Relaxed structures: Fm-3m Ar(100) on P-4m2 AlGaAs2(001) [zincblende (100)]

5 cells of Ar(100) on 4 of AlGaAs2(001), with [031] along [010]; the film is strained by −2.4% and −2.4% in the plane and +3.7% along its normal. The learned potential PET-MAD placed the film on the substrate, for up to three pairs of terminations. DFT then relaxed up to 6 Å on each side of the interface, with the rest of the substrate held and the rest of the film rigid, and the same atoms of each slab alone.

The interface (Al16Ar35As32Ga16), relaxed in r2SCAN+rVV10:
99
Lattice="0 7.9918 0 -7.9918 0 0 0 0 53.76" pbc="T T F"
Ga 0 0 6.634
Ga -3.996 3.996 6.634
As -3.996 1.713 6.686
As -0.003 2.283 6.683
As 0 5.709 6.686
As -3.999 6.279 6.683
Al -5.995 1.995 8.177
Al -1.999 1.995 8.179
Al -5.995 5.99 8.179
Al -1.999 5.991 8.177
As -5.988 3.992 9.615
As -2.003 3.994 9.616
As -5.999 7.989 9.616
As -1.992 7.988 9.615
Ga -3.996 0 11.028
Ga 0 0 11.028
Ga -3.996 3.996 11.028
Ga 0 3.996 11.028
As -3.996 1.998 12.449
As 0 1.998 12.449
As -3.996 5.994 12.449
As 0 5.994 12.449
Al -5.994 1.998 13.864
Al -1.998 1.998 13.864
Al -5.994 5.994 13.864
Al -1.998 5.994 13.864
As -5.994 0 15.279
As -1.998 0 15.279
As -5.994 3.996 15.279
As -1.998 3.996 15.279
Ga -3.996 0 16.7
Ga 0 0 16.7
Ga -3.996 3.996 16.7
Ga 0 3.996 16.7
As -3.996 1.998 18.121
As 0 1.998 18.121
As -3.996 5.994 18.121
As 0 5.994 18.121
Al -5.994 1.998 19.536
Al -1.998 1.998 19.536
Al -5.994 5.994 19.536
Al -1.998 5.994 19.536
As -5.994 0 20.951
As -1.998 0 20.951
As -5.994 3.996 20.951
As -1.998 3.996 20.951
Ga -3.996 0.001 22.372
Ga 0 0 22.379
Ga -3.996 3.996 22.378
Ga 0 3.995 22.372
As -3.996 1.993 23.797
As -0.002 2.003 23.799
As -7.99 5.987 23.798
As -3.992 5.999 23.797
Al -5.994 1.993 25.237
Al -2 2.003 25.24
Al -5.989 5.989 25.237
Al -1.995 5.998 25.239
As -1.694 0.006 26.756
As -5.696 3.989 26.755
As -2.297 4.004 26.759
As -6.286 7.985 26.754
Ga -3.99 0 26.883
Ga 0 3.996 26.874
Ar -3.731 2.042 30.076
Ar -5.268 5.339 30.408
Ar -6.94 0.49 30.538
Ar -0.455 3.653 30.521
Ar -2.065 6.805 30.497
Ar -4.419 7.694 33.143
Ar -1.242 1.285 33.2
Ar -5.993 2.885 33.151
Ar -2.829 4.473 33.178
Ar -7.61 6.073 33.203
Ar -6.807 0.486 35.847
Ar -3.61 2.084 35.847
Ar -0.413 3.683 35.847
Ar -5.208 5.281 35.847
Ar -2.011 6.879 35.847
Ar -1.212 1.285 38.532
Ar -6.007 2.884 38.532
Ar -2.811 4.482 38.532
Ar -7.606 6.08 38.532
Ar -4.409 7.679 38.532
Ar -6.807 0.486 41.216
Ar -3.61 2.084 41.216
Ar -0.413 3.683 41.216
Ar -5.208 5.281 41.216
Ar -2.011 6.879 41.216
Ar -1.223 1.275 44.064
Ar -6.018 2.873 44.064
Ar -2.821 4.472 44.064
Ar -7.616 6.07 44.064
Ar -4.42 7.668 44.064
Ar -6.843 0.458 46.842
Ar -3.646 2.057 46.842
Ar -0.45 3.655 46.842
Ar -5.245 5.253 46.842
Ar -2.048 6.852 46.842

The strained slab of Fm-3m Ar(100) alone (Ar35), relaxed in r2SCAN+rVV10:
35
Lattice="0 7.9918 0 -7.9918 0 0 0 0 30.24" pbc="T T F"
Ar -6.74 0.478 6.838
Ar -3.54 2.073 6.84
Ar -0.345 3.676 6.833
Ar -5.144 5.277 6.839
Ar -1.949 6.87 6.831
Ar -1.123 1.29 9.631
Ar -5.927 2.886 9.623
Ar -2.732 4.49 9.627
Ar -7.519 6.085 9.628
Ar -4.317 7.691 9.625
Ar -6.684 0.519 12.414
Ar -3.487 2.117 12.414
Ar -0.291 3.716 12.414
Ar -5.086 5.314 12.414
Ar -1.889 6.912 12.414
Ar -1.09 1.318 15.099
Ar -5.885 2.916 15.099
Ar -2.688 4.515 15.099
Ar -7.483 6.113 15.099
Ar -4.287 7.712 15.099
Ar -6.684 0.519 17.784
Ar -3.487 2.117 17.784
Ar -0.291 3.716 17.784
Ar -5.086 5.314 17.784
Ar -1.889 6.912 17.784
Ar -1.101 1.308 20.631
Ar -5.896 2.906 20.631
Ar -2.699 4.505 20.631
Ar -7.494 6.103 20.631
Ar -4.297 7.701 20.631
Ar -6.721 0.491 23.409
Ar -3.524 2.09 23.409
Ar -0.327 3.688 23.409
Ar -5.122 5.286 23.409
Ar -1.925 6.885 23.409
